Relaxed structures: I4/mcm Cr5B3(101) on I-42d ZnSiAs2(100)

2 cells of Cr5B3(101) on 1 of ZnSiAs2(100), with [010] along [010]; the film is strained by +3.5% and −2.9% in the plane and +0.1% along its normal. The learned potential PET-MAD placed the film on the substrate, for up to three pairs of terminations. DFT then relaxed up to 6 Å on each side of the interface, with the rest of the substrate held and the rest of the film rigid, and the same atoms of each slab alone.

The interface (32 As, 30 B, 50 Cr, 16 Si and 16 Zn atoms), relaxed in r2SCAN+rVV10:
144
Lattice="5.5918 0 0 0 10.9018 0 0 0 48" pbc="T T F"
As 1.087 0.588 7.129
As 4.821 9.709 7.282
Si 2.855 10.704 8.606
Zn 0.359 2.205 8.786
Si 0.398 8.126 8.759
Zn 2.111 6.354 8.919
As 4.02 1.402 9.942
As 4.31 6.88 9.928
As 1.393 4.137 9.955
As 1.541 9.562 10.199
Zn 5.534 0.068 11.393
Si 2.773 2.779 11.379
Si 5.543 5.436 11.353
Zn 2.883 8.112 11.488
As 4.194 4.088 12.726
As 1.468 1.363 12.797
As 1.327 6.814 12.797
As 4.194 9.539 12.867
Si 2.796 0 14.195
Zn 0 2.725 14.195
Zn 2.796 5.451 14.195
Si 0 8.176 14.195
As 1.398 9.539 15.522
As 4.123 1.363 15.593
As 4.264 6.814 15.593
As 1.398 4.088 15.663
Zn 0 0 16.991
Si 2.796 2.725 16.991
Si 0 5.451 16.991
Zn 2.796 8.176 16.991
As 4.194 4.088 18.318
As 1.468 1.363 18.389
As 1.327 6.814 18.389
As 4.194 9.539 18.459
Si 2.796 0 19.786
Zn 0 2.725 19.786
Zn 2.796 5.451 19.786
Si 0 8.176 19.786
As 1.398 9.539 21.114
As 4.123 1.363 21.184
As 4.264 6.814 21.184
As 1.398 4.088 21.255
Zn 0 0 22.582
Si 2.796 2.725 22.582
Si 0 5.451 22.582
Zn 2.796 8.176 22.582
As 4.204 4.031 23.92
As 1.495 1.336 24.003
As 1.375 6.787 23.958
As 4.182 9.615 24.017
Si 0.071 8.282 25.237
Zn 5.471 2.538 25.405
Zn 2.69 5.264 25.375
Si 2.875 0.066 25.463
As 4.3 6.855 26.444
As 1.454 9.569 26.684
As 1.236 3.848 26.87
As 3.972 1.452 27.051
Si 0.086 5.622 27.96
Zn 2.791 8.077 28.095
Zn 0.125 0.062 28.17
As 2.997 5.47 28.544
Si 1.937 2.822 29.04
As 5.111 8.356 29.207
Cr 3.857 1.28 29.634
Cr 1.23 6.703 29.762
B 0.025 5.002 30.006
B 2.774 10.483 29.98
Cr 1.204 0.981 30.457
Cr 4.906 10.338 30.548
Cr 2.139 4.762 30.608
Cr 4.043 6.437 30.564
Cr 0.324 3.108 30.84
Cr 3.112 8.572 30.788
B 4.274 4.409 30.973
B 1.452 9.882 30.958
Cr 3.088 2.682 31.407
Cr 0.318 8.154 31.499
B 4.903 1.391 31.72
B 2.138 6.839 31.762
Cr 3.075 0.102 32.059
Cr 0.279 5.547 32.077
B 1.495 3.805 32.408
B 4.287 9.272 32.375
Cr 3.139 5.133 32.81
Cr 0.318 10.603 32.778
Cr 4.92 3.484 32.924
Cr 2.126 8.958 32.927
Cr 1.169 1.824 33.05
Cr 3.971 7.294 33.076
B 2.795 3.172 33.486
B 5.586 8.647 33.509
Cr 3.971 1.42 33.81
Cr 1.186 6.877 33.814
B 2.139 0.125 34.11
B 4.94 5.58 34.117
Cr 1.173 4.27 34.436
Cr 3.969 9.737 34.435
B 5.584 2.516 34.737
B 2.789 7.976 34.742
Cr 3.962 3.877 35.186
Cr 1.166 9.328 35.186
Cr 2.137 2.217 35.307
Cr 4.933 7.668 35.307
Cr 0.312 0.557 35.426
Cr 3.108 6.008 35.426
B 4.28 1.913 35.87
B 1.484 7.364 35.87
Cr 3.097 0.15 36.168
Cr 0.301 5.601 36.168
B 2.143 4.312 36.486
B 4.939 9.763 36.486
Cr 0.298 3.028 36.795
Cr 3.094 8.479 36.795
B 1.48 1.248 37.093
B 4.276 6.699 37.093
Cr 3.101 2.615 37.542
Cr 0.305 8.066 37.542
Cr 4.94 0.938 37.681
Cr 2.144 6.389 37.681
Cr 3.931 4.753 37.835
Cr 1.135 10.203 37.835
B 2.77 0.625 38.216
B 5.566 6.076 38.216
Cr 1.189 4.358 38.504
Cr 3.985 9.809 38.504
B 4.923 3.075 38.86
B 2.127 8.526 38.86
Cr 1.159 1.795 39.109
Cr 3.954 7.246 39.109
B 0.022 0.053 39.696
B 2.818 5.504 39.696
Cr 3.91 1.343 39.814
Cr 1.114 6.794 39.814
Cr 3.071 3.486 40.073
Cr 5 5.135 40.105
Cr 0.276 8.937 40.073
Cr 2.204 10.585 40.105
B 1.487 4.817 40.573
B 4.283 10.268 40.573
Cr 0.501 3.011 40.753
Cr 3.296 8.462 40.753
B 2.236 1.78 40.913
B 5.032 7.231 40.913

The strained slab of I4/mcm Cr5B3(101) alone (30 B and 50 Cr atoms), relaxed in r2SCAN+rVV10:
80
Lattice="5.5918 0 0 0 10.9018 0 0 0 24" pbc="T T F"
Cr 3.997 1.356 6.486
B 0.033 5.08 6.549
Cr 1.201 6.807 6.486
B 2.828 10.531 6.549
Cr 1.283 1.015 7.196
Cr 2.127 4.88 7.163
Cr 4.079 6.466 7.196
Cr 4.923 10.331 7.163
B 4.237 4.343 7.298
B 1.441 9.794 7.298
Cr 0.372 3.086 7.386
Cr 3.168 8.537 7.386
Cr 3.13 2.618 8.018
Cr 0.334 8.069 8.018
B 4.972 1.388 8.389
B 2.176 6.839 8.389
Cr 3.108 0.073 8.676
Cr 0.313 5.524 8.676
B 1.535 3.797 8.939
B 4.331 9.248 8.939
Cr 3.163 5.125 9.353
Cr 0.367 10.576 9.353
Cr 4.948 3.517 9.485
Cr 2.152 8.968 9.485
Cr 1.192 1.825 9.653
Cr 3.988 7.276 9.653
B 2.821 3.179 10.06
B 0.025 8.63 10.06
Cr 3.992 1.423 10.401
Cr 1.196 6.873 10.401
B 2.167 0.125 10.696
B 4.963 5.576 10.696
Cr 1.208 4.277 11.003
Cr 4.003 9.727 11.003
B 0.012 2.53 11.312
B 2.808 7.981 11.312
Cr 3.986 3.882 11.763
Cr 1.19 9.333 11.763
Cr 2.161 2.222 11.883
Cr 4.957 7.673 11.883
Cr 0.336 0.562 12.003
Cr 3.132 6.013 12.003
B 4.304 1.918 12.446
B 1.508 7.369 12.446
Cr 3.121 0.155 12.744
Cr 0.325 5.606 12.744
B 2.167 4.318 13.062
B 4.963 9.768 13.062
Cr 0.322 3.033 13.371
Cr 3.118 8.484 13.371
B 1.504 1.253 13.67
B 4.3 6.704 13.67
Cr 3.125 2.62 14.118
Cr 0.329 8.071 14.118
Cr 4.964 0.943 14.257
Cr 2.168 6.394 14.257
Cr 3.955 4.758 14.411
Cr 1.159 10.208 14.411
B 2.794 0.63 14.792
B 5.59 6.081 14.792
Cr 1.213 4.363 15.08
Cr 4.009 9.814 15.08
B 4.947 3.08 15.436
B 2.151 8.531 15.436
Cr 1.183 1.8 15.685
Cr 3.978 7.251 15.685
B 0.046 0.058 16.272
B 2.842 5.509 16.272
Cr 3.934 1.348 16.391
Cr 1.138 6.799 16.391
Cr 3.095 3.491 16.649
Cr 0.3 8.942 16.649
Cr 5.024 5.14 16.681
Cr 2.228 10.591 16.681
B 1.511 4.822 17.15
B 4.307 10.273 17.15
Cr 0.525 3.016 17.329
Cr 3.321 8.467 17.329
B 2.26 1.785 17.49
B 5.056 7.236 17.49

The interface (32 As, 30 B, 50 Cr, 16 Si and 16 Zn atoms), relaxed in r2SCAN+rVV10:
144
Lattice="5.5918 0 0 0 10.9018 0 0 0 48" pbc="T T F"
As 1.087 0.588 7.128
As 4.821 9.709 7.281
Si 2.855 10.704 8.605
Zn 0.359 2.205 8.786
Si 0.398 8.126 8.759
Zn 2.111 6.354 8.918
As 4.02 1.402 9.942
As 4.31 6.88 9.927
As 1.393 4.137 9.954
As 1.541 9.562 10.199
Zn 5.534 0.068 11.392
Si 2.773 2.779 11.379
Si 5.543 5.436 11.352
Zn 2.883 8.112 11.487
As 4.194 4.088 12.726
As 1.468 1.363 12.796
As 1.327 6.814 12.796
As 4.194 9.539 12.867
Si 2.796 0 14.194
Zn 0 2.725 14.194
Zn 2.796 5.451 14.194
Si 0 8.176 14.194
As 1.398 9.539 15.521
As 4.123 1.363 15.592
As 4.264 6.814 15.592
As 1.398 4.088 15.662
Zn 0 0 16.99
Si 2.796 2.725 16.99
Si 0 5.451 16.99
Zn 2.796 8.176 16.99
As 4.194 4.088 18.317
As 1.468 1.363 18.388
As 1.327 6.814 18.388
As 4.194 9.539 18.458
Si 2.796 0 19.786
Zn 0 2.725 19.786
Zn 2.796 5.451 19.786
Si 0 8.176 19.786
As 1.398 9.539 21.113
As 4.123 1.363 21.184
As 4.264 6.814 21.184
As 1.398 4.088 21.254
Zn 0 0 22.582
Si 2.796 2.725 22.582
Si 0 5.451 22.582
Zn 2.796 8.176 22.582
As 1.329 6.779 23.933
As 1.454 1.407 24.006
As 4.212 4.066 23.972
As 4.209 9.543 23.971
Si 0.021 8.175 25.278
Si 2.8 10.868 25.306
Zn 2.645 5.36 25.381
Zn 0.136 2.811 25.563
As 4.061 6.942 26.54
As 1.515 9.434 26.642
As 4.254 1.176 26.702
As 1.517 4.129 27.235
Si 5.189 5.399 27.872
Zn 5.3 10.313 28.071
Zn 3.288 8.448 28.325
Si 3.371 1.537 28.821
As 0.898 7.23 28.828
As 0.179 2.604 29.233
B 4.097 4.758 29.459
B 1.323 10.098 29.656
Cr 2.505 3.409 30.025
Cr 0.713 4.926 30.036
Cr 3.415 10.297 30.108
Cr 5.261 8.828 30.179
Cr 1.661 1.135 30.383
Cr 4.511 6.661 30.376
B 2.833 5.402 30.473
B 5.576 10.786 30.572
Cr 4.426 1.594 31.029
Cr 1.692 7.101 31.05
B 0.696 2.889 31.382
B 3.495 8.35 31.374
Cr 4.426 4.195 31.505
Cr 1.65 9.653 31.656
B 0.105 5.947 31.899
B 2.861 0.479 31.956
Cr 1.715 4.625 32.304
Cr 4.479 10.06 32.396
Cr 0.686 0.792 32.513
Cr 3.515 6.252 32.465
Cr 2.512 2.476 32.614
Cr 5.333 7.924 32.643
B 4.144 1.129 33.057
B 1.372 6.565 33.051
Cr 5.334 2.886 33.372
Cr 2.542 8.322 33.392
B 3.515 4.172 33.644
B 0.705 9.619 33.695
Cr 2.533 0.031 34.012
Cr 5.346 5.471 33.968
B 1.353 1.788 34.301
B 4.157 7.222 34.301
Cr 5.329 0.43 34.746
Cr 2.547 5.866 34.733
Cr 3.497 2.084 34.868
Cr 0.701 7.535 34.868
Cr 1.672 3.745 34.988
Cr 4.468 9.195 34.988
B 0.048 2.389 35.431
B 2.844 7.84 35.431
Cr 4.455 4.148 35.739
Cr 1.659 9.598 35.739
B 0.706 5.44 36.051
B 3.502 10.891 36.051
Cr 1.657 1.275 36.354
Cr 4.453 6.726 36.354
B 2.842 3.051 36.656
B 0.046 8.502 36.656
Cr 4.463 1.689 37.11
Cr 1.667 7.14 37.11
Cr 0.692 3.348 37.228
Cr 3.488 8.799 37.228
Cr 2.53 5.014 37.37
Cr 5.326 10.465 37.37
B 4.139 3.662 37.807
B 1.343 9.113 37.807
Cr 5.344 5.398 38.09
Cr 2.549 10.849 38.09
B 0.686 1.219 38.432
B 3.482 6.67 38.432
Cr 2.495 2.501 38.651
Cr 5.29 7.952 38.651
B 1.369 4.32 39.031
B 4.165 9.771 39.031
Cr 5.339 2.945 39.468
Cr 2.543 8.396 39.468
Cr 4.423 0.842 39.701
Cr 3.511 4.591 39.706
Cr 1.627 6.293 39.701
Cr 0.715 10.042 39.706
B 0.093 4.899 40.195
B 2.889 10.35 40.195
Cr 1.818 1.284 40.337
Cr 4.614 6.734 40.337
B 3.508 2.58 40.566
B 0.712 8.031 40.566
Cr 1.764 3.67 40.907
Cr 4.56 9.121 40.907

The strained slab of I4/mcm Cr5B3(101) alone (30 B and 50 Cr atoms), relaxed in r2SCAN+rVV10:
80
Lattice="5.5918 0 0 0 10.9018 0 0 0 25.6" pbc="T T F"
B 4.101 4.698 7.138
B 1.305 10.148 7.138
Cr 0.609 4.73 7.702
Cr 3.405 10.181 7.702
Cr 2.711 3.256 7.817
B 2.708 5.376 7.84
Cr 5.506 8.707 7.817
B 5.504 10.827 7.84
Cr 1.666 1.139 7.911
Cr 4.462 6.59 7.911
Cr 4.439 1.633 8.51
Cr 1.643 7.084 8.51
B 0.708 2.855 8.859
B 3.504 8.306 8.858
Cr 4.474 4.169 9.16
Cr 1.679 9.62 9.16
B 2.903 0.484 9.419
B 0.108 5.934 9.419
Cr 1.695 4.589 9.873
Cr 4.491 10.04 9.873
Cr 0.709 0.786 9.965
Cr 3.505 6.237 9.965
Cr 2.544 2.466 10.152
Cr 5.34 7.917 10.152
B 4.171 1.108 10.543
B 1.375 6.559 10.543
Cr 5.34 2.85 10.898
Cr 2.544 8.301 10.898
B 3.516 4.155 11.203
B 0.721 9.606 11.203
Cr 2.558 0.015 11.502
Cr 5.353 5.466 11.502
B 1.356 1.748 11.808
B 4.152 7.199 11.808
Cr 5.336 0.399 12.255
Cr 2.54 5.849 12.255
Cr 3.505 2.059 12.382
Cr 0.71 7.51 12.382
Cr 1.68 3.719 12.501
Cr 4.476 9.17 12.501
B 0.056 2.363 12.945
B 2.852 7.814 12.945
Cr 4.463 4.122 13.253
Cr 1.667 9.573 13.253
B 0.714 5.414 13.565
B 3.51 10.865 13.565
Cr 1.666 1.249 13.868
Cr 4.462 6.7 13.868
B 2.85 3.025 14.17
B 0.054 8.476 14.17
Cr 4.471 1.663 14.624
Cr 1.676 7.114 14.624
Cr 0.7 3.322 14.741
Cr 3.496 8.773 14.741
Cr 2.538 4.988 14.883
Cr 5.334 10.439 14.883
B 4.148 3.636 15.321
B 1.352 9.087 15.321
Cr 5.353 5.373 15.604
Cr 2.557 10.823 15.604
B 0.694 1.193 15.946
B 3.49 6.644 15.946
Cr 2.503 2.476 16.164
Cr 5.299 7.927 16.164
B 1.377 4.294 16.544
B 4.173 9.745 16.544
Cr 5.347 2.92 16.981
Cr 2.551 8.37 16.981
Cr 4.431 0.816 17.214
Cr 3.519 4.565 17.22
Cr 1.635 6.267 17.214
Cr 0.723 10.016 17.22
B 0.101 4.873 17.709
B 2.897 10.324 17.709
Cr 1.826 1.258 17.85
Cr 4.622 6.709 17.85
B 3.516 2.554 18.08
B 0.721 8.005 18.08
Cr 1.772 3.644 18.421
Cr 4.568 9.095 18.421

The interface (32 As, 30 B, 50 Cr, 16 Si and 16 Zn atoms), relaxed in r2SCAN+rVV10:
144
Lattice="5.5918 0 0 0 10.9018 0 0 0 48" pbc="T T F"
As 1.087 0.588 7.159
As 4.821 9.709 7.312
Si 2.855 10.704 8.636
Zn 0.359 2.205 8.817
Si 0.398 8.126 8.79
Zn 2.111 6.354 8.949
As 4.02 1.402 9.973
As 1.393 4.137 9.985
As 4.31 6.88 9.958
As 1.541 9.562 10.23
Zn 5.534 0.068 11.423
Si 2.773 2.779 11.41
Si 5.543 5.436 11.384
Zn 2.883 8.112 11.518
As 1.468 1.363 12.827
As 4.194 4.088 12.757
As 1.327 6.814 12.827
As 4.194 9.539 12.898
Si 2.796 0 14.225
Zn 0 2.725 14.225
Zn 2.796 5.451 14.225
Si 0 8.176 14.225
As 4.123 1.363 15.623
As 4.264 6.814 15.623
As 1.398 9.539 15.552
As 1.398 4.088 15.694
Zn 0 0 17.021
Si 2.796 2.725 17.021
Si 0 5.451 17.021
Zn 2.796 8.176 17.021
As 4.194 4.088 18.348
As 1.468 1.363 18.419
As 1.327 6.814 18.419
As 4.194 9.539 18.489
Si 2.796 0 19.817
Zn 0 2.725 19.817
Zn 2.796 5.451 19.817
Si 0 8.176 19.817
As 1.398 9.539 21.144
As 4.123 1.363 21.215
As 4.264 6.814 21.215
As 1.398 4.088 21.285
Zn 0 0 22.613
Si 2.796 2.725 22.613
Si 0 5.451 22.613
Zn 2.796 8.176 22.613
As 1.432 1.362 23.95
As 4.218 4.097 23.976
As 1.286 6.862 24.039
As 4.198 9.516 24.046
Si 2.698 10.828 25.285
Zn 0.039 2.678 25.444
Zn 2.909 5.636 25.377
Si 5.572 8.241 25.485
As 4.012 1.168 26.723
As 1.651 4.079 26.691
As 1.52 9.468 26.771
As 4.264 6.94 27.003
Si 0.155 5.38 27.991
Si 2.596 2.507 28.253
Zn 3.991 10.366 28.472
As 4.944 3.184 28.626
As 1.814 7.132 28.693
Zn 1.029 10.586 28.982
B 2.753 0.834 29.832
B 0.101 6.321 29.838
Cr 3.895 7.645 29.853
Cr 1.044 2.243 30.002
B 2.179 3.976 30.224
B 5.02 9.423 30.153
Cr 3.715 2.587 30.65
Cr 0.097 4.292 30.721
Cr 0.988 8.072 30.7
Cr 2.896 9.709 30.732
Cr 4.653 0.46 30.967
Cr 1.901 5.909 31.014
B 3.53 4.606 31.148
B 0.741 10.04 31.24
Cr 1.894 0.865 31.729
Cr 4.69 6.344 31.659
B 2.875 7.648 31.933
B 0.047 2.182 31.95
Cr 4.71 8.929 32.238
Cr 1.901 3.469 32.284
B 0.701 5.211 32.593
B 3.507 10.653 32.592
Cr 4.661 3.88 32.954
Cr 1.882 9.322 32.998
Cr 0.059 0.075 33.136
Cr 2.865 5.527 33.129
Cr 3.814 1.731 33.28
Cr 1.031 7.191 33.271
B 2.203 0.375 33.735
B 4.998 5.835 33.705
Cr 1.01 2.149 34.02
Cr 3.81 7.592 34.013
B 2.857 3.442 34.322
B 0.058 8.89 34.311
Cr 1.023 4.738 34.638
Cr 3.824 10.182 34.643
B 4.998 1.049 34.951
B 2.202 6.5 34.951
Cr 3.827 5.145 35.393
Cr 1.031 10.595 35.393
Cr 2.855 1.353 35.514
Cr 0.059 6.803 35.514
Cr 4.681 3.013 35.632
Cr 1.885 8.464 35.632
B 0.712 1.655 36.078
B 3.508 7.106 36.078
Cr 1.901 3.416 36.378
Cr 4.697 8.867 36.378
B 0.061 4.7 36.689
B 2.857 10.151 36.689
Cr 4.69 0.545 37
Cr 1.894 5.995 37
B 3.52 2.315 37.321
B 0.724 7.766 37.321
Cr 1.903 0.948 37.736
Cr 4.699 6.399 37.736
Cr 0.061 2.633 37.905
Cr 2.857 8.084 37.905
Cr 3.866 4.261 38.039
Cr 1.07 9.712 38.039
B 2.229 2.92 38.435
B 5.025 8.371 38.435
Cr 1.014 4.669 38.706
Cr 3.81 10.12 38.706
B 0.087 0.524 39.002
B 2.883 5.974 39.002
Cr 3.822 1.752 39.358
Cr 1.026 7.203 39.358
Cr 1.058 2.207 39.995
B 4.956 3.516 39.961
Cr 3.854 7.658 39.995
B 2.16 8.967 39.961
Cr 2.002 0.146 40.199
Cr 2.803 4.022 40.207
Cr 4.798 5.597 40.199
Cr 0.007 9.473 40.207
B 0.747 4.188 40.799
B 3.543 9.639 40.799
Cr 4.667 0.486 40.882
Cr 1.871 5.937 40.882

The strained slab of I4/mcm Cr5B3(101) alone (30 B and 50 Cr atoms), relaxed in r2SCAN+rVV10:
80
Lattice="5.5918 0 0 0 10.9018 0 0 0 24" pbc="T T F"
B 2.951 0.913 6.509
B 0.155 6.364 6.509
Cr 1.198 2.161 6.67
Cr 3.994 7.612 6.67
B 2.195 3.967 6.811
B 4.991 9.418 6.811
Cr 3.758 2.618 7.34
Cr 0.093 4.262 7.315
Cr 0.962 8.069 7.34
Cr 2.889 9.712 7.315
Cr 4.619 0.455 7.618
Cr 1.823 5.906 7.618
B 3.527 4.652 7.668
B 0.731 10.103 7.668
Cr 1.834 0.9 8.296
Cr 4.63 6.351 8.296
B 0.026 2.192 8.555
B 2.822 7.643 8.555
Cr 1.9 3.478 8.89
Cr 4.696 8.929 8.89
B 0.683 5.199 9.191
B 3.479 10.65 9.191
Cr 4.644 3.884 9.58
Cr 1.848 9.335 9.58
Cr 0.056 0.051 9.743
Cr 2.852 5.502 9.743
Cr 3.821 1.738 9.871
Cr 1.025 7.189 9.871
B 2.192 0.379 10.322
B 4.987 5.83 10.322
Cr 1.005 2.149 10.631
Cr 3.801 7.6 10.631
B 2.841 3.433 10.93
B 0.045 8.883 10.93
Cr 1.002 4.732 11.239
Cr 3.798 10.183 11.239
B 4.983 1.043 11.556
B 2.187 6.494 11.556
Cr 3.813 5.138 11.998
Cr 1.017 10.589 11.998
Cr 2.841 1.346 12.12
Cr 0.045 6.797 12.12
Cr 4.666 3.006 12.237
Cr 1.87 8.457 12.237
B 0.697 1.649 12.683
B 3.493 7.1 12.683
Cr 1.887 3.409 12.984
Cr 4.683 8.86 12.984
B 0.047 4.694 13.294
B 2.842 10.145 13.294
Cr 4.675 0.538 13.606
Cr 1.879 5.989 13.606
B 3.505 2.309 13.926
B 0.709 7.76 13.926
Cr 1.888 0.942 14.342
Cr 4.684 6.393 14.342
Cr 0.046 2.626 14.51
Cr 2.842 8.077 14.51
Cr 3.851 4.254 14.644
Cr 1.055 9.705 14.644
B 2.215 2.914 15.04
B 5.011 8.365 15.04
Cr 1 4.663 15.312
Cr 3.796 10.114 15.312
B 0.073 0.517 15.607
B 2.869 5.968 15.607
Cr 3.808 1.746 15.964
Cr 1.012 7.197 15.964
Cr 1.043 2.201 16.6
B 4.942 3.51 16.566
Cr 3.839 7.652 16.6
B 2.146 8.961 16.566
Cr 1.988 0.14 16.804
Cr 2.788 4.016 16.812
Cr 4.784 5.591 16.804
Cr 5.584 9.467 16.812
B 0.733 4.182 17.404
B 3.528 9.633 17.404
Cr 4.653 0.48 17.487
Cr 1.857 5.931 17.487
